Relaxed structures from a DFT study of S substituting for Al at the coincidence interface of RhAl(110) with O-terminated α-quartz SiO2(0001)

They can include metastable forms and reference structures, such as a clean host or a free molecule. Learned potentials proposed many of the starting structures, and made any amorphous part.

A slab (Al60O72Rh61SSi30), relaxed in r2SCAN with the first 38 atoms held:
224
Lattice="0 8.4245 0 -14.8926 0 0 0 0 36.87" pbc="T T F"
Si -5.125 2.963 15.341
Si -7.641 7.001 15.289
Si -2.621 7.114 15.312
Si -10.2 2.523 15.372
Si -0.187 2.791 15.373
Si -12.622 6.789 15.406
O -1.437 8.027 15.895
O -3.936 3.695 16.121
O -11.61 2.44 16.175
O -14.025 6.661 16.205
O -8.972 6.839 16.205
O -6.437 7.47 16.239
O -1.427 2.673 16.416
O -6.325 2.757 16.416
O -9.073 2.814 16.507
O -14.063 3.468 16.507
O -3.625 6.866 16.564
O -11.574 7.216 16.624
Al -0.347 7.653 17.193
Al -12.498 3.417 17.413
Al -9.851 7.687 17.483
Al -3.614 3.521 17.828
Al -6.742 3.625 17.899
Al -0.682 3.595 17.859
Al -6.664 7.776 17.946
Al -9.608 3.59 18.023
Al -3.731 7.873 18.018
Rh -2.101 1.332 18.122
Al -12.581 7.77 18.12
Rh -14.122 1.272 18.214
Rh -8.294 1.284 18.189
Rh -11.154 1.368 18.217
Rh -5.258 1.433 18.183
Rh -11.219 5.459 18.215
Rh -14.065 5.607 18.196
Rh -8.239 5.644 18.19
Rh -5.18 5.597 18.221
Rh -2.212 5.625 18.195
S -2.466 2.579 5.936
O -1.217 1.917 6.221
O -6.214 5.028 6.578
O -11.133 5.507 6.585
O -8.361 1.594 6.674
O -3.609 1.688 6.746
O -13.374 1.606 6.825
O -2.406 4.029 6.785
O -5.304 6.118 7.351
O -10.143 6.391 7.503
O -7.474 2.288 7.824
O -12.464 2.416 7.871
Si -8.463 1.044 8.195
Si -6.163 5.026 8.193
Si -11.047 5.218 8.174
Si -13.396 1.187 8.392
Si -3.508 1.343 8.353
Si -2.164 4.146 8.404
O -7.923 8.037 8.624
O -2.841 8.321 8.693
O -10.341 3.924 8.77
O -12.757 8.218 8.833
O -2.804 2.716 8.896
O -2.679 5.597 8.948
O -5.36 3.933 9.027
O -0.663 4.005 9.026
O -9.725 1.38 9.131
O -7.377 5.527 9.118
O -4.922 1.347 9.153
O -12.242 5.653 9.161
O -14.64 1.513 9.365
Si -2.893 7.032 9.709
Si -10.267 2.727 9.837
Si -7.867 6.911 9.781
Si -12.73 7.003 9.9
Si -5.327 2.658 10.019
Si -0.29 2.858 10.112
O -9.315 6.612 10.444
O -4.332 6.944 10.449
O -11.693 2.37 10.51
O -14.188 6.775 10.512
O -6.787 2.38 10.646
O -1.787 7.323 10.869
O -6.862 7.428 10.933
O -9.272 3.186 11.019
O -1.523 2.475 11.076
O -14.017 3.4 11.081
O -11.73 7.344 11.126
O -4.244 2.983 11.177
Si -0.382 7.135 11.641
Si -5.401 7.297 11.613
Si -12.635 2.897 11.718
Si -7.838 2.988 11.715
Si -10.237 7.113 11.679
Si -2.824 2.878 11.939
O -9.667 0.095 12.216
O -7.337 4.42 12.236
O -5.05 0.272 12.355
O -11.985 4.182 12.424
O -14.797 8.423 12.52
O -2.553 4.314 12.626
O -0.474 5.917 12.69
O -5.441 6.122 12.725
O -12.812 1.694 12.781
O -10.239 6.044 12.907
O -2.932 1.721 13.049
O -7.983 1.972 12.961
Si -6.382 5.002 13.405
Si -8.839 0.706 13.457
Si -13.739 0.634 13.574
Si -4.077 0.719 13.579
Si -11.102 4.854 13.581
Si -1.4 4.938 13.563
O -5.498 3.812 14.017
O -0.433 3.77 14.133
O -3.358 7.795 14.068
O -7.844 8.047 14.075
O -10.182 3.744 14.296
O -12.788 7.929 14.263
O -9.902 1.143 14.602
O -7.299 5.583 14.595
O -12.104 5.436 14.724
O -14.485 1.417 14.785
O -4.817 1.452 14.803
O -2.05 5.689 14.818
Al -0.718 1.443 20.141
Al -6.706 1.459 20.132
Al -3.685 1.471 20.08
Rh -2.199 3.543 20.116
Rh -14.126 3.569 20.132
Al -6.681 5.682 20.125
Al -0.728 5.673 20.116
Al -9.661 1.449 20.17
Al -12.637 1.463 20.166
Rh -11.143 3.546 20.185
Rh -8.149 3.574 20.156
Rh -5.183 3.57 20.156
Al -12.634 5.651 20.193
Al -9.667 5.677 20.163
Al -3.69 5.668 20.152
Rh -14.135 7.742 20.189
Rh -11.12 7.766 20.183
Rh -8.162 7.779 20.182
Rh -5.185 7.796 20.16
Rh -2.22 7.799 20.168
Rh -14.122 1.458 22.247
Al -12.639 3.563 22.228
Al -9.663 3.569 22.224
Al -6.658 3.573 22.224
Al -3.692 3.568 22.21
Al -0.713 3.567 22.196
Al -12.637 7.775 22.223
Al -9.639 7.779 22.243
Al -6.682 7.787 22.219
Al -3.685 7.79 22.215
Al -0.728 7.777 22.229
Rh -11.144 1.46 22.285
Rh -8.165 1.481 22.269
Rh -5.181 1.466 22.251
Rh -2.211 1.48 22.252
Rh -14.131 5.674 22.276
Rh -11.144 5.677 22.281
Rh -8.158 5.672 22.268
Rh -5.182 5.691 22.262
Rh -2.205 5.668 22.251
Al -0.719 1.469 24.344
Rh -14.125 3.568 24.324
Rh -8.168 3.575 24.339
Rh -5.186 3.581 24.335
Rh -2.203 3.577 24.328
Rh -14.125 7.796 24.333
Rh -11.138 7.784 24.347
Rh -8.16 7.795 24.345
Rh -5.188 7.789 24.345
Rh -2.208 7.791 24.331
Al -12.64 1.469 24.368
Al -9.661 1.471 24.369
Al -6.662 1.473 24.354
Al -3.69 1.476 24.361
Rh -11.143 3.579 24.353
Al -12.651 5.679 24.378
Al -9.648 5.679 24.36
Al -6.676 5.682 24.353
Al -3.679 5.677 24.369
Al -0.718 5.679 24.381
Rh -14.14 1.464 26.407
Rh -11.145 1.471 26.433
Rh -8.164 1.469 26.413
Rh -5.187 1.502 26.432
Rh -2.177 1.478 26.405
Rh -14.099 5.69 26.414
Rh -11.123 5.679 26.421
Rh -8.164 5.685 26.417
Rh -5.206 5.656 26.422
Rh -2.222 5.671 26.419
Al -12.614 7.79 26.449
Al -3.715 7.794 26.441
Al -12.64 3.573 26.472
Al -9.652 3.574 26.484
Al -6.709 3.576 26.457
Al -3.694 3.573 26.472
Al -0.701 3.601 26.487
Al -9.651 7.789 26.48
Al -6.676 7.791 26.476
Al -0.71 7.767 26.515
Rh -14.088 3.618 28.434
Al -3.562 1.406 28.546
Rh -11.135 3.563 28.477
Rh -8.162 3.574 28.481
Rh -5.232 3.563 28.535
Rh -2.275 3.611 28.504
Rh -14.043 7.712 28.46
Rh -2.26 7.724 28.45
Rh -11.125 7.797 28.471
Rh -8.161 7.788 28.473
Rh -5.209 7.801 28.453
Al -12.777 1.468 28.608
Al -9.65 1.466 28.616
Al -6.69 1.461 28.639
Al -12.621 5.671 28.605
Al -9.655 5.682 28.62
Al -6.682 5.691 28.642
Al -3.704 5.734 28.55
Rh -0.683 1.467 28.783
Al -0.712 8 30.274
Al -3.736 3.597 30.358

A slab (Al61O72Rh61Si30, net moment 2 μB), relaxed in r2SCAN with the first 38 atoms held:
224
Lattice="0 8.4245 0 -14.8926 0 0 0 0 36.87" pbc="T T F"
Si -5.125 2.963 15.341
Si -7.641 7.001 15.289
Si -2.621 7.114 15.312
Si -10.2 2.523 15.372
Si -0.187 2.791 15.373
Si -12.622 6.789 15.406
O -1.437 8.027 15.895
O -3.936 3.695 16.121
O -11.61 2.44 16.175
O -14.025 6.661 16.205
O -8.972 6.839 16.205
O -6.437 7.47 16.239
O -1.427 2.673 16.416
O -6.325 2.757 16.416
O -9.073 2.814 16.507
O -14.063 3.468 16.507
O -3.625 6.866 16.564
O -11.574 7.216 16.624
Al -0.347 7.653 17.193
Al -12.498 3.417 17.413
Al -9.851 7.687 17.483
Al -3.614 3.521 17.828
Al -6.742 3.625 17.899
Al -0.682 3.595 17.859
Al -6.664 7.776 17.946
Al -9.608 3.59 18.023
Al -3.731 7.873 18.018
Rh -2.101 1.332 18.122
Al -12.581 7.77 18.12
Rh -14.122 1.272 18.214
Rh -8.294 1.284 18.189
Rh -11.154 1.368 18.217
Rh -5.258 1.433 18.183
Rh -11.219 5.459 18.215
Rh -14.065 5.607 18.196
Rh -8.239 5.644 18.19
Rh -5.18 5.597 18.221
Rh -2.212 5.625 18.195
O -2.515 3.438 6.027
O -3.474 1.385 6.64
O -6.197 5.113 6.562
O -11.151 5.575 6.596
O -8.387 1.615 6.674
O -2.042 4.427 6.747
O -13.612 1.543 6.816
O -5.275 6.164 7.375
O -10.154 6.422 7.543
O -12.596 2.382 7.742
O -7.537 2.331 7.84
Si -8.497 1.061 8.191
Si -3.481 1.355 8.24
Si -6.17 5.07 8.176
Si -11.068 5.236 8.175
Si -13.449 1.156 8.383
Si -2.102 4.242 8.456
O -7.935 8.071 8.641
O -2.837 2.832 8.673
O -10.398 3.905 8.73
O -12.762 8.213 8.826
O -2.769 8.398 8.799
O -5.39 3.965 9.009
O -2.625 5.668 9.006
O -9.783 1.372 9.11
O -4.872 1.388 9.116
O -0.625 4.015 9.088
O -7.398 5.557 9.092
O -12.265 5.649 9.171
O -14.644 1.493 9.408
Si -10.296 2.729 9.819
Si -7.879 6.929 9.779
Si -2.876 7.105 9.773
Si -12.744 7.005 9.906
Si -5.326 2.673 9.972
Si -0.304 2.828 10.151
O -9.328 6.617 10.442
O -11.733 2.396 10.491
O -14.208 6.793 10.513
O -4.334 6.972 10.467
O -6.783 2.378 10.618
O -6.875 7.428 10.941
O -1.614 2.434 10.99
O -9.276 3.183 10.982
O -1.799 7.339 10.972
O -4.258 3.033 11.14
O -11.744 7.345 11.13
O -14.074 3.344 11.179
Si -5.415 7.305 11.623
Si -12.639 2.894 11.74
Si -7.838 2.982 11.683
Si -10.246 7.114 11.679
Si -0.366 7.153 11.679
Si -2.855 2.894 11.915
O -9.679 0.096 12.217
O -7.343 4.411 12.226
O -5.071 0.278 12.375
O -11.989 4.194 12.415
O -14.761 0.028 12.525
O -2.504 4.327 12.574
O -0.425 5.939 12.736
O -5.45 6.12 12.726
O -12.752 1.696 12.817
O -7.99 1.967 12.93
O -10.244 6.047 12.908
O -2.967 1.757 13.043
Si -8.839 0.707 13.45
Si -6.392 4.996 13.398
Si -13.707 0.646 13.589
Si -4.085 0.728 13.583
Si -11.105 4.856 13.581
Si -1.384 4.945 13.557
O -5.502 3.809 14.015
O -0.437 3.766 14.134
O -3.345 7.813 14.068
O -7.845 8.049 14.075
O -10.188 3.743 14.293
O -12.769 7.932 14.269
O -9.895 1.146 14.601
O -7.306 5.582 14.59
O -12.109 5.434 14.725
O -14.469 1.421 14.793
O -4.818 1.449 14.818
O -2.067 5.686 14.803
Al -0.719 1.443 20.142
Al -6.706 1.46 20.132
Al -3.685 1.471 20.08
Rh -2.2 3.543 20.118
Rh -14.126 3.568 20.133
Al -6.683 5.682 20.123
Al -3.691 5.668 20.149
Al -0.728 5.674 20.113
Al -9.661 1.45 20.17
Al -12.637 1.463 20.166
Rh -11.141 3.546 20.185
Rh -8.149 3.575 20.157
Rh -5.185 3.57 20.158
Al -12.632 5.651 20.189
Al -9.666 5.677 20.16
Rh -14.135 7.744 20.19
Rh -11.119 7.767 20.183
Rh -8.162 7.779 20.183
Rh -5.186 7.797 20.161
Rh -2.221 7.801 20.171
Al -12.637 3.562 22.226
Al -9.662 3.568 22.226
Al -6.661 3.572 22.226
Al -3.695 3.567 22.209
Al -0.712 3.567 22.197
Rh -2.207 5.668 22.248
Al -12.634 7.777 22.219
Al -9.638 7.781 22.245
Al -6.685 7.788 22.221
Al -3.689 7.792 22.214
Al -0.728 7.778 22.229
Rh -14.123 1.459 22.255
Rh -11.145 1.46 22.287
Rh -8.165 1.481 22.271
Rh -5.182 1.466 22.255
Rh -2.211 1.481 22.262
Rh -14.13 5.672 22.27
Rh -11.14 5.677 22.277
Rh -8.159 5.672 22.27
Rh -5.187 5.691 22.259
Al -0.717 1.469 24.346
Rh -14.121 3.575 24.333
Rh -8.168 3.576 24.347
Rh -5.186 3.581 24.34
Rh -2.205 3.584 24.34
Al -3.697 5.679 24.346
Rh -14.121 7.787 24.334
Rh -11.139 7.786 24.349
Rh -8.161 7.795 24.35
Rh -2.213 7.786 24.337
Al -12.641 1.469 24.372
Al -9.659 1.472 24.371
Al -6.667 1.474 24.356
Al -3.691 1.477 24.365
Rh -11.143 3.579 24.354
Al -12.633 5.68 24.354
Al -9.648 5.68 24.363
Al -6.681 5.683 24.355
Al -0.718 5.681 24.356
Rh -5.19 7.791 24.35
Rh -14.131 1.455 26.422
Rh -11.145 1.472 26.433
Rh -8.166 1.47 26.421
Rh -5.189 1.503 26.435
Rh -2.185 1.478 26.423
Rh -14.107 5.696 26.4
Rh -11.138 5.679 26.421
Rh -8.167 5.685 26.422
Rh -5.198 5.655 26.42
Rh -2.216 5.675 26.412
Al -12.639 3.574 26.479
Al -9.654 3.576 26.491
Al -6.707 3.577 26.47
Al -3.693 3.574 26.48
Al -0.691 3.565 26.466
Al -12.611 7.793 26.458
Al -9.657 7.788 26.486
Al -6.678 7.791 26.482
Al -3.72 7.796 26.45
Al -0.712 7.803 26.472
Rh -11.15 3.556 28.48
Rh -8.161 3.575 28.487
Rh -14.123 3.668 28.46
Rh -2.216 3.66 28.521
Rh -14.098 7.689 28.474
Rh -2.209 7.699 28.466
Rh -11.148 7.797 28.477
Rh -8.168 7.788 28.478
Rh -5.201 7.802 28.459
Al -3.578 1.401 28.555
Al -12.767 1.474 28.639
Al -9.656 1.468 28.63
Al -6.695 1.461 28.649
Rh -5.2 3.56 28.552
Al -12.594 5.667 28.644
Al -9.665 5.678 28.631
Al -6.686 5.691 28.65
Al -3.739 5.74 28.562
Al -0.702 5.668 28.603
Rh -0.672 1.5 28.839
Al -0.713 8.132 30.341
Al -3.681 3.572 30.367

A slab (Al60O72Rh61SSi30, net moment 0.1 μB), relaxed in r2SCAN with the first 38 atoms held:
224
Lattice="0 8.4245 0 -14.8926 0 0 0 0 36.87" pbc="T T F"
Si -5.125 2.963 15.341
Si -7.641 7.001 15.289
Si -2.621 7.114 15.312
Si -10.2 2.523 15.372
Si -0.187 2.791 15.373
Si -12.622 6.789 15.406
O -1.437 8.027 15.895
O -3.936 3.695 16.121
O -11.61 2.44 16.175
O -14.025 6.661 16.205
O -8.972 6.839 16.205
O -6.437 7.47 16.239
O -1.427 2.673 16.416
O -6.325 2.757 16.416
O -9.073 2.814 16.507
O -14.063 3.468 16.507
O -3.625 6.866 16.564
O -11.574 7.216 16.624
Al -0.347 7.653 17.193
Al -12.498 3.417 17.413
Al -9.851 7.687 17.483
Al -3.614 3.521 17.828
Al -6.742 3.625 17.899
Al -0.682 3.595 17.859
Al -6.664 7.776 17.946
Al -9.608 3.59 18.023
Al -3.731 7.873 18.018
Rh -2.101 1.332 18.122
Al -12.581 7.77 18.12
Rh -14.122 1.272 18.214
Rh -8.294 1.284 18.189
Rh -11.154 1.368 18.217
Rh -5.258 1.433 18.183
Rh -11.219 5.459 18.215
Rh -14.065 5.607 18.196
Rh -8.239 5.644 18.19
Rh -5.18 5.597 18.221
Rh -2.212 5.625 18.195
O -2.747 1.038 6.499
O -8.439 1.5 6.646
O -6.134 5.409 6.63
O -11.153 5.581 6.606
O -4.1 1.055 6.682
O -13.623 1.514 6.816
O -1.945 4.703 6.779
O -10.154 6.409 7.566
O -5.232 6.355 7.577
O -12.614 2.354 7.749
O -7.537 2.224 7.77
Si -8.527 0.997 8.181
Si -3.429 1.279 8.245
Si -11.075 5.219 8.18
Si -6.109 5.15 8.225
Si -2.045 4.264 8.332
Si -13.467 1.124 8.382
O -2.78 2.787 8.407
O -10.401 3.881 8.716
O -7.963 8.016 8.658
O -12.764 8.185 8.821
O -2.747 8.321 8.808
O -5.371 3.91 8.885
O -9.788 1.351 9.119
O -0.625 3.973 9.096
O -2.642 5.585 9.111
O -4.756 1.388 9.22
O -7.346 5.526 9.183
O -12.264 5.624 9.189
O -14.659 1.446 9.415
Si -10.3 2.715 9.816
Si -7.878 6.906 9.822
Si -2.875 7.041 9.808
Si -12.751 6.986 9.907
Si -5.294 2.706 9.958
Si -0.334 2.789 10.14
O -11.739 2.402 10.496
O -9.327 6.582 10.476
O -14.214 6.783 10.521
O -4.344 6.966 10.497
O -6.758 2.419 10.594
O -1.681 2.393 10.93
O -9.271 3.175 10.969
O -1.808 7.322 11.014
O -6.887 7.452 10.975
O -4.261 3.16 11.123
O -11.75 7.338 11.13
O -14.118 3.273 11.211
Si -5.421 7.316 11.645
Si -12.656 2.884 11.743
Si -7.829 2.985 11.665
Si -10.259 7.104 11.69
Si -0.36 7.159 11.691
Si -2.863 2.931 11.887
O -9.689 0.086 12.223
O -7.355 4.411 12.238
O -5.077 0.29 12.392
O -12.022 4.199 12.415
O -14.749 0.049 12.515
O -2.445 4.347 12.542
O -12.723 1.697 12.84
O -0.383 5.97 12.783
O -5.463 6.132 12.752
O -7.978 1.952 12.901
O -10.267 6.045 12.927
O -3.005 1.811 13.032
Si -8.834 0.704 13.44
Si -6.4 4.995 13.406
Si -13.698 0.651 13.589
Si -4.081 0.746 13.585
Si -11.129 4.848 13.581
Si -1.36 4.96 13.559
O -5.506 3.806 14.016
O -0.426 3.776 14.144
O -3.324 7.839 14.069
O -7.842 8.046 14.074
O -10.203 3.737 14.289
O -12.768 7.931 14.273
O -9.878 1.15 14.603
O -7.311 5.573 14.606
O -12.121 5.423 14.739
O -14.468 1.421 14.796
O -4.812 1.446 14.836
O -2.077 5.683 14.8
Al -0.718 1.443 20.142
Al -6.706 1.46 20.132
Al -3.685 1.471 20.08
Rh -2.199 3.542 20.12
Rh -14.127 3.569 20.136
Al -6.683 5.682 20.122
Al -3.69 5.668 20.149
Al -0.728 5.674 20.113
Al -9.66 1.45 20.169
Al -12.638 1.463 20.166
Rh -11.142 3.545 20.184
Rh -8.149 3.575 20.156
Rh -5.184 3.57 20.157
Al -12.632 5.65 20.189
Al -9.665 5.678 20.159
Rh -14.135 7.743 20.192
Rh -11.119 7.768 20.183
Rh -8.162 7.78 20.183
Rh -5.186 7.797 20.161
Rh -2.221 7.8 20.173
Al -12.636 3.561 22.225
Al -9.661 3.569 22.223
Al -6.661 3.573 22.224
Al -3.696 3.566 22.209
Al -0.712 3.564 22.199
Al -12.633 7.778 22.218
Al -9.638 7.782 22.244
Al -6.684 7.789 22.22
Al -3.689 7.792 22.214
Al -0.728 7.779 22.228
Rh -14.123 1.459 22.258
Rh -11.144 1.461 22.287
Rh -8.164 1.483 22.271
Rh -5.181 1.467 22.255
Rh -2.212 1.481 22.266
Rh -14.13 5.671 22.274
Rh -11.138 5.678 22.275
Rh -8.159 5.673 22.27
Rh -5.187 5.691 22.258
Rh -2.207 5.667 22.253
Rh -14.121 3.569 24.339
Rh -8.168 3.579 24.345
Rh -5.186 3.582 24.338
Rh -2.205 3.578 24.347
Al -12.628 5.681 24.349
Al -3.702 5.679 24.343
Rh -14.121 7.791 24.332
Rh -11.139 7.789 24.349
Rh -8.161 7.798 24.349
Rh -5.188 7.794 24.35
Rh -2.213 7.788 24.34
Al -12.642 1.469 24.375
Al -9.658 1.474 24.369
Al -6.668 1.476 24.354
Al -3.689 1.477 24.372
Al -0.719 1.468 24.352
Rh -11.141 3.58 24.352
Al -9.648 5.684 24.362
Al -6.679 5.686 24.355
Al -0.718 5.678 24.353
Rh -14.133 1.439 26.437
Rh -11.145 1.478 26.432
Rh -8.166 1.476 26.421
Rh -5.191 1.507 26.431
Rh -2.186 1.466 26.447
Rh -14.099 5.706 26.386
Rh -11.135 5.686 26.421
Rh -8.166 5.692 26.419
Rh -5.197 5.66 26.421
Rh -2.223 5.681 26.405
Al -12.629 3.578 26.467
Al -9.653 3.582 26.49
Al -6.709 3.583 26.466
Al -3.701 3.576 26.479
Al -0.691 3.568 26.47
Al -12.607 7.791 26.466
Al -9.657 7.794 26.484
Al -6.678 7.795 26.481
Al -3.724 7.795 26.46
Al -0.717 7.783 26.46
Rh -11.151 3.575 28.477
Rh -8.161 3.588 28.486
Rh -5.212 3.575 28.545
Rh -14.084 3.692 28.452
Rh -2.245 3.655 28.529
Rh -14.169 7.696 28.51
Rh -2.14 7.726 28.517
Rh -11.152 7.814 28.48
Rh -8.17 7.799 28.474
Rh -5.201 7.81 28.462
Al -3.626 1.398 28.555
Al -12.729 1.477 28.637
Al -9.654 1.485 28.633
Al -0.708 5.633 28.555
Al -12.597 5.709 28.644
Al -9.661 5.689 28.629
Al -3.718 5.775 28.563
Al -6.698 1.473 28.655
Al -6.685 5.702 28.651
Rh -0.63 1.608 28.857
S -0.691 8.329 30.226
Al -3.73 3.593 30.374

A slab (Al60O72Rh61SSi30, net moment 0.1 μB), relaxed in r2SCAN with the first 38 atoms held:
224
Lattice="0 8.4245 0 -14.8926 0 0 0 0 36.87" pbc="T T F"
Si -5.125 2.963 15.341
Si -7.641 7.001 15.289
Si -2.621 7.114 15.312
Si -10.2 2.523 15.372
Si -0.187 2.791 15.373
Si -12.622 6.789 15.406
O -1.437 8.027 15.895
O -3.936 3.695 16.121
O -11.61 2.44 16.175
O -14.025 6.661 16.205
O -8.972 6.839 16.205
O -6.437 7.47 16.239
O -1.427 2.673 16.416
O -6.325 2.757 16.416
O -9.073 2.814 16.507
O -14.063 3.468 16.507
O -3.625 6.866 16.564
O -11.574 7.216 16.624
Al -0.347 7.653 17.193
Al -12.498 3.417 17.413
Al -9.851 7.687 17.483
Al -3.614 3.521 17.828
Al -6.742 3.625 17.899
Al -0.682 3.595 17.859
Al -6.664 7.776 17.946
Al -9.608 3.59 18.023
Al -3.731 7.873 18.018
Rh -2.101 1.332 18.122
Al -12.581 7.77 18.12
Rh -14.122 1.272 18.214
Rh -8.294 1.284 18.189
Rh -11.154 1.368 18.217
Rh -5.258 1.433 18.183
Rh -11.219 5.459 18.215
Rh -14.065 5.607 18.196
Rh -8.239 5.644 18.19
Rh -5.18 5.597 18.221
Rh -2.212 5.625 18.195
O -2.748 1.035 6.499
O -8.439 1.499 6.645
O -6.135 5.409 6.628
O -11.153 5.582 6.607
O -4.101 1.056 6.682
O -13.623 1.513 6.816
O -1.945 4.703 6.779
O -10.154 6.41 7.567
O -5.233 6.354 7.576
O -12.613 2.353 7.749
O -7.538 2.224 7.769
Si -8.527 0.997 8.18
Si -3.429 1.279 8.244
Si -6.109 5.15 8.224
Si -11.075 5.219 8.18
Si -2.045 4.264 8.332
Si -13.467 1.124 8.382
O -2.779 2.786 8.406
O -10.401 3.881 8.716
O -7.963 8.016 8.658
O -12.765 8.184 8.82
O -2.747 8.321 8.808
O -5.371 3.91 8.883
O -9.788 1.351 9.118
O -0.624 3.973 9.095
O -2.641 5.585 9.11
O -4.755 1.388 9.22
O -7.346 5.526 9.182
O -12.265 5.624 9.19
O -14.658 1.446 9.415
Si -10.3 2.715 9.815
Si -7.878 6.906 9.822
Si -2.874 7.041 9.807
Si -12.751 6.986 9.907
Si -5.293 2.707 9.957
Si -0.333 2.789 10.14
O -11.738 2.402 10.496
O -9.327 6.581 10.476
O -14.213 6.782 10.521
O -4.344 6.965 10.496
O -6.757 2.419 10.594
O -1.681 2.394 10.93
O -9.271 3.175 10.969
O -1.808 7.322 11.014
O -6.887 7.451 10.974
O -4.26 3.162 11.121
O -11.749 7.338 11.129
O -14.117 3.273 11.21
Si -5.421 7.315 11.644
Si -12.655 2.884 11.743
Si -7.829 2.985 11.664
Si -10.259 7.104 11.69
Si -0.36 7.159 11.69
Si -2.863 2.932 11.886
O -9.689 0.086 12.223
O -7.354 4.411 12.238
O -5.077 0.289 12.391
O -12.022 4.199 12.415
O -14.748 0.049 12.514
O -2.445 4.347 12.542
O -12.723 1.697 12.84
O -0.383 5.97 12.783
O -5.463 6.132 12.752
O -7.978 1.952 12.9
O -10.267 6.045 12.926
O -3.006 1.811 13.03
Si -8.833 0.705 13.44
Si -6.4 4.995 13.406
Si -13.698 0.651 13.589
Si -4.081 0.746 13.584
Si -11.129 4.848 13.581
Si -1.36 4.96 13.559
O -5.506 3.807 14.017
O -0.426 3.776 14.144
O -3.324 7.839 14.069
O -7.843 8.046 14.074
O -10.203 3.737 14.289
O -12.767 7.931 14.273
O -9.878 1.15 14.602
O -7.311 5.573 14.606
O -12.121 5.423 14.739
O -14.468 1.421 14.796
O -4.811 1.446 14.835
O -2.077 5.683 14.8
Al -0.715 1.441 20.144
Al -6.708 1.46 20.128
Al -3.682 1.471 20.079
Rh -2.195 3.541 20.118
Rh -14.126 3.567 20.14
Al -6.683 5.682 20.121
Al -3.688 5.668 20.147
Al -0.725 5.674 20.114
Al -9.665 1.449 20.17
Al -12.639 1.462 20.17
Rh -11.146 3.545 20.187
Rh -8.151 3.575 20.154
Rh -5.183 3.57 20.152
Al -12.633 5.65 20.192
Al -9.669 5.678 20.159
Rh -14.133 7.744 20.197
Rh -11.122 7.767 20.187
Rh -8.165 7.78 20.181
Rh -5.185 7.797 20.157
Rh -2.217 7.8 20.171
Rh -5.182 1.467 22.243
Al -12.638 3.561 22.234
Al -9.666 3.569 22.224
Al -6.659 3.575 22.216
Al -3.691 3.568 22.202
Al -0.709 3.566 22.203
Rh -2.202 5.668 22.246
Al -12.635 7.777 22.231
Al -9.644 7.782 22.246
Al -6.684 7.788 22.213
Al -3.683 7.791 22.211
Al -0.724 7.777 22.235
Rh -14.121 1.456 22.271
Rh -11.149 1.461 22.292
Rh -8.168 1.483 22.264
Rh -2.204 1.48 22.262
Rh -14.128 5.672 22.281
Rh -11.143 5.677 22.282
Rh -8.161 5.674 22.264
Rh -5.184 5.692 22.251
Al -6.667 1.476 24.34
Al -3.704 1.478 24.338
Rh -8.166 3.58 24.332
Rh -5.185 3.585 24.325
Rh -2.204 3.584 24.332
Al -6.677 5.687 24.341
Al -3.692 5.681 24.34
Rh -8.159 7.798 24.339
Rh -5.187 7.793 24.337
Rh -2.207 7.785 24.339
Al -12.648 1.466 24.397
Al -9.656 1.473 24.363
Al -0.709 1.468 24.363
Rh -14.118 3.574 24.353
Rh -11.143 3.577 24.361
Al -12.632 5.68 24.367
Al -9.648 5.684 24.359
Al -0.718 5.676 24.364
Rh -14.123 7.781 24.361
Rh -11.143 7.79 24.36
Rh -11.132 1.474 26.436
Rh -8.158 1.475 26.408
Rh -5.195 1.508 26.413
Rh -2.221 1.487 26.384
Al -6.699 3.583 26.45
Rh -14.111 5.687 26.425
Rh -11.131 5.686 26.421
Rh -8.157 5.692 26.407
Rh -5.195 5.66 26.404
Rh -2.214 5.663 26.41
Al -3.708 7.788 26.441
Rh -14.138 1.466 26.477
Al -12.634 3.574 26.505
Al -9.635 3.583 26.473
Al -3.695 3.581 26.469
Al -0.696 3.552 26.5
Al -12.624 7.793 26.503
Al -9.641 7.791 26.479
Al -6.671 7.796 26.464
Al -0.701 7.805 26.514
Rh -2.237 7.727 28.425
Rh -5.195 7.808 28.439
Al -3.634 1.42 28.546
Rh -11.085 3.595 28.47
Rh -8.135 3.588 28.471
Rh -5.203 3.579 28.529
Rh -14.118 3.667 28.507
Rh -2.228 3.668 28.539
Rh -14.067 7.706 28.537
Rh -11.095 7.779 28.477
Rh -8.137 7.801 28.468
Al -12.538 1.523 28.62
Al -9.605 1.475 28.628
Al -12.592 5.67 28.622
Al -9.609 5.695 28.632
Al -6.672 5.706 28.65
Al -0.699 5.708 28.601
Al -3.744 5.759 28.553
Al -6.673 1.472 28.65
Rh -0.866 1.475 28.783
S -14.13 0.971 30.194
Al -3.73 3.589 30.373
